Relaxed crystal structures

SrAlGe (P-6m2), relaxed in r2SCAN:
{"group": "P-6m2", "cell": {"a": 4.297, "c": 4.776}, "sites": [["Sr", "1a", 0, 0, 0], ["Al", "1d", "1/3", "2/3", 0.5], ["Ge", "1f", "2/3", "1/3", 0.5]]}

NaAl2Ge2 (P-3m1), relaxed in r2SCAN:
{"group": "P-3m1", "cell": {"a": 4.092, "c": 7.596}, "sites": [["Na", "1a", 0, 0, 0], ["Al", "2d", "1/3", "2/3", 0.61], ["Ge", "2d", "1/3", "2/3", 0.2656]]}

CaAlGe (P-6m2), relaxed in PBEsol:
{"group": "P-6m2", "cell": {"a": 4.227, "c": 4.31}, "sites": [["Ca", "1a", 0, 0, 0], ["Al", "1d", "1/3", "2/3", 0.5], ["Ge", "1f", "2/3", "1/3", 0.5]]}

CaAlGe (P-6m2), relaxed in r2SCAN:
{"group": "P-6m2", "cell": {"a": 4.213, "c": 8.929}, "sites": [["Ca", "1a", 0, 0, 0], ["Ca", "1b", 0, 0, 0.5], ["Al", "2h", "1/3", "2/3", 0.2781], ["Ge", "2i", "2/3", "1/3", 0.2297]]}

CaAlGe (P63mc), relaxed in PBEsol:
{"group": "P6_3mc", "cell": {"a": 4.198, "c": 8.833}, "sites": [["Ca", "2a", 0, 0, 0], ["Al", "2b", "1/3", "2/3", 0.2716], ["Ge", "2b", "1/3", "2/3", 0.7193]]}

SrAlSi (P63/mmc), relaxed in PBEsol:
{"group": "P6_3/mmc", "cell": {"a": 4.23, "c": 9.348}, "sites": [["Sr", "2a", 0, 0, 0], ["Al", "2c", "1/3", "2/3", 0.25], ["Si", "2d", "1/3", "2/3", 0.75]]}

SrCaAl2Ge2 (P-6m2), relaxed in PBEsol:
{"group": "P-6m2", "cell": {"a": 4.257, "c": 8.874}, "sites": [["Ca", "1a", 0, 0, 0], ["Sr", "1b", 0, 0, 0.5], ["Al", "2h", "1/3", "2/3", 0.1989], ["Ge", "2i", "2/3", "1/3", 0.2587]]}
